Relaxed surfaces of CMnMo (P4/mmm)

Miller indices refer to the conventional cell with roughly a = 3.0 Å, c = 3.9 Å. A slab's termination, or an adsorbate's site, needn't be the most stable one. Unless it was free, the lattice is the bulk crystal's, which may come from another functional.

A (110) slab (10 C, 10 Mn and 10 Mo atoms), relaxed in r2SCAN with the first 6 atoms held:
30
Lattice="5.8426 0 0 0.322 5.8337 0 0 0 23.0671" pbc="T T F"
Mo 0.027 0.026 11.534
Mn 2.949 0.026 11.534
C 1.568 1.484 11.534
Mn 0.188 2.943 11.534
Mo 3.109 2.943 11.534
C 4.651 4.401 11.534
C 1.536 1.454 7.12
C 4.618 4.37 7.12
Mn 2.966 0.042 7.37
Mn 0.205 2.959 7.37
Mo 0.013 0.012 7.469
Mo 3.095 2.929 7.469
C 0.025 0.024 9.417
Mn 4.5 1.494 9.386
C 3.107 2.94 9.417
Mn 1.74 4.411 9.386
Mo 1.571 1.487 9.453
Mo 4.653 4.403 9.453
Mo 1.566 1.482 13.614
Mo 4.648 4.399 13.614
C 0.03 0.028 13.651
Mn 4.479 1.474 13.681
C 3.112 2.945 13.651
Mn 1.719 4.391 13.681
Mo 0.042 0.039 15.598
Mo 3.124 2.956 15.598
Mn 2.932 0.01 15.697
Mn 0.171 2.927 15.697
C 1.601 1.515 15.947
C 4.683 4.432 15.947

A (001) slab (6 C, 6 Mn and 6 Mo atoms), relaxed in r2SCAN with the first 6 atoms held:
18
Lattice="2.9919 0 0 0 6.0191 0 0 0 24.6197" pbc="T T F"
C 0 0 11.306
Mo 1.496 1.505 11.306
C 0 3.01 11.306
Mo 1.496 4.514 11.306
Mn 0 0 13.314
Mn 0 3.01 13.314
C 0 0 7.138
C 0 3.01 7.138
Mo 1.496 1.505 7.41
Mo 1.496 4.514 7.41
Mn 0 0 9.272
Mn 0 3.01 9.272
C 0 0 15.244
C 0 3.01 15.244
Mo 1.496 1.505 15.523
Mo 1.496 4.514 15.523
Mn 0 0 17.433
Mn 0 3.01 17.433
